Relaxed structures: Pm-3m BaSnO3(110) on F-43m BAs(110)

2 cells of BaSnO3(110) on 3 of BAs(110), with [1-10] along [1-1-2]; the film is strained by +0.4% and +0.4% in the plane and −0.1% along its normal. The learned potential PET-MAD placed the film on the substrate, for up to three pairs of terminations. DFT then relaxed up to 6 Å on each side of the interface, with the rest of the substrate held and the rest of the film rigid, and the same atoms of each slab alone.

The interface (42 As, 42 B, 14 Ba, 42 O and 14 Sn atoms), relaxed in r2SCAN+rVV10:
154
Lattice="3.3803 4.7805 0 -6.7606 4.7805 0 0 0 57.6" pbc="T T F"
As -0.003 1.116 7.115
As -3.384 5.897 7.115
As -0.003 5.897 7.115
B -1.693 2.119 7.642
B -5.073 6.899 7.642
B -1.693 6.899 7.642
B -3.381 4.776 8.941
B -0.001 4.776 8.941
B -3.381 9.556 8.941
As -5.071 3.611 8.957
As -1.69 3.611 8.957
As 1.69 3.611 8.957
As 0.003 1.188 10.643
As -3.378 5.969 10.643
As 0.003 5.969 10.643
B -1.688 2.383 10.66
B -5.068 7.164 10.66
B -1.688 7.164 10.66
B 0 0 12.335
As -5.07 3.585 12.335
As -1.69 3.585 12.335
As 1.69 3.585 12.335
B -3.38 4.78 12.335
B 0 4.78 12.335
As 0 1.195 14.025
B -1.69 2.39 14.025
B 1.69 2.39 14.025
As -3.38 5.976 14.025
As 0 5.976 14.025
B -1.69 7.171 14.025
B 0 0 15.715
As -5.07 3.585 15.715
As -1.69 3.585 15.715
As 1.69 3.585 15.715
B -3.38 4.78 15.715
B 0 4.78 15.715
As 0 1.195 17.405
B -1.69 2.39 17.405
B 1.69 2.39 17.405
As -3.38 5.976 17.405
As 0 5.976 17.405
B -1.69 7.171 17.405
B 0 0 19.096
As -5.07 3.585 19.096
As -1.69 3.585 19.096
As 1.69 3.585 19.096
B -3.38 4.78 19.096
B 0 4.78 19.096
As 0 1.195 20.786
B -1.69 2.39 20.786
B 1.69 2.39 20.786
As -3.38 5.976 20.786
As 0 5.976 20.786
B -1.69 7.171 20.786
B 0 0 22.476
As -5.07 3.585 22.476
As -1.69 3.585 22.476
As 1.69 3.585 22.476
B -3.38 4.78 22.476
B 0 4.78 22.476
As 0 1.195 24.166
B -1.69 2.39 24.166
B 1.69 2.39 24.166
As -3.38 5.976 24.166
As 0 5.976 24.166
B -1.69 7.171 24.166
As 1.69 3.592 25.815
B 3.369 4.777 25.837
As -1.687 3.602 25.869
B -3.383 4.758 25.855
B 0.008 4.797 25.873
As -1.702 8.36 25.863
B -5.045 7.141 27.436
As -0.014 1.282 27.508
As -3.394 5.929 27.535
B -1.715 7.104 27.525
B -1.71 2.458 27.609
As 0.006 5.995 27.578
B -3.39 9.335 28.778
As 1.721 3.526 29.082
As -1.742 8.316 29.219
As -1.655 3.66 29.349
B 0.162 4.852 29.333
B -3.531 4.843 29.369
O -3.84 5.61 30.503
O 0.383 5.517 30.554
O -0.019 0.891 31.745
Sn -1.789 2.073 31.72
Sn -5.059 4.497 31.886
Ba -1.724 5.712 32.031
Ba 1.626 3.267 32.082
O -3.462 3.228 32.153
O -0.819 3.324 33.26
O 0.912 5.667 33.338
O -2.674 8.069 33.283
O -4.327 5.712 33.371
Ba -0.06 0.923 34.783
Ba -3.387 3.287 34.813
Sn -0.026 4.499 34.793
O -1.72 5.703 34.786
Sn -3.425 6.887 34.827
O 1.649 3.294 34.873
O -0.881 3.302 36.254
O -4.261 5.692 36.254
O 0.81 5.692 36.254
O -2.571 8.082 36.254
O -0.035 0.912 37.71
Sn -1.726 2.107 37.71
O -3.416 3.302 37.71
Ba 1.655 3.302 37.71
Sn -5.106 4.497 37.71
Ba -1.726 5.692 37.71
O -0.881 3.302 39.166
O -4.261 5.692 39.166
O 0.81 5.692 39.166
O -2.571 8.082 39.166
Ba -0.035 0.912 40.622
Ba -3.416 3.302 40.622
O 1.655 3.302 40.622
Sn -0.035 4.497 40.622
O -1.726 5.692 40.622
Sn -3.416 6.887 40.622
O -0.881 3.302 42.078
O -4.261 5.692 42.078
O 0.81 5.692 42.078
O -2.571 8.082 42.078
O -0.035 0.912 43.534
Sn -1.726 2.107 43.534
O -3.416 3.302 43.534
Ba 1.655 3.302 43.534
Sn -5.106 4.497 43.534
Ba -1.726 5.692 43.534
O -0.881 3.302 44.99
O -4.261 5.692 44.99
O 0.81 5.692 44.99
O -2.571 8.082 44.99
Ba -0.053 0.89 46.409
Ba -3.434 3.28 46.409
O 1.663 3.316 46.459
Sn -0.04 4.491 46.455
O -1.717 5.707 46.459
Sn -3.42 6.882 46.455
O -0.963 3.183 47.713
O -4.344 5.574 47.713
O 0.717 5.56 48.094
O -2.663 7.951 48.094
Sn -1.692 2.151 49.28
Sn -5.073 4.541 49.28
O -0.201 0.675 49.362
O -3.582 3.065 49.362
Ba 1.564 3.174 49.517
Ba -1.816 5.564 49.517
O -0.83 3.375 50.529
O -4.21 5.765 50.529

The strained slab of Pm-3m BaSnO3(110) alone (14 Ba, 42 O and 14 Sn atoms), relaxed in r2SCAN+rVV10:
70
Lattice="3.3803 4.7805 0 -6.7606 4.7805 0 0 0 33.6" pbc="T T F"
O 0.662 5.54 6.892
O -4.165 5.884 6.892
Ba 1.628 3.322 7.919
Ba -1.752 5.713 7.92
O -0.06 0.934 8.137
Sn -1.863 1.97 8.146
O -3.444 3.32 8.137
Sn -5.021 4.675 8.146
O -0.853 3.401 9.299
O -2.653 8.027 9.3
O -4.347 5.625 9.758
O 0.846 5.799 9.758
Ba -0.061 0.932 11.013
Ba -3.442 3.322 11.013
O 1.628 3.322 10.971
Sn -0.069 4.508 10.976
O -1.751 5.714 10.971
Sn -3.435 6.918 10.976
O -0.906 3.323 12.444
O -4.287 5.713 12.444
O 0.784 5.713 12.444
O -2.596 8.104 12.444
O -0.061 0.933 13.9
Sn -1.752 2.128 13.9
O -3.442 3.323 13.9
Ba 1.629 3.323 13.9
Sn -5.132 4.518 13.9
Ba -1.751 5.713 13.9
O -0.906 3.323 15.357
O -4.287 5.713 15.357
O 0.784 5.713 15.357
O -2.596 8.104 15.357
Ba -0.061 0.933 16.813
Ba -3.442 3.323 16.813
O 1.629 3.323 16.813
Sn -0.061 4.518 16.813
O -1.751 5.713 16.813
Sn -3.442 6.909 16.813
O -0.906 3.323 18.269
O -4.287 5.713 18.269
O 0.784 5.713 18.269
O -2.596 8.104 18.269
O -0.061 0.933 19.725
Sn -1.752 2.128 19.725
O -3.442 3.323 19.725
Ba 1.629 3.323 19.725
Sn -5.132 4.518 19.725
Ba -1.751 5.713 19.725
O -0.906 3.323 21.181
O -4.287 5.713 21.181
O 0.784 5.713 21.181
O -2.596 8.104 21.181
Ba -0.079 0.911 22.6
Ba -3.459 3.301 22.6
Sn -0.066 4.513 22.646
Sn -3.446 6.903 22.646
O 1.638 3.338 22.65
O -1.743 5.728 22.65
O -0.989 3.205 23.904
O -4.37 5.595 23.904
O 0.691 5.582 24.285
O -2.689 7.972 24.285
Sn -1.718 2.172 25.471
Sn -5.099 4.562 25.471
O -0.227 0.696 25.553
O -3.608 3.086 25.553
Ba 1.538 3.195 25.708
Ba -1.842 5.585 25.708
O -0.856 3.396 26.719
O -4.236 5.787 26.719
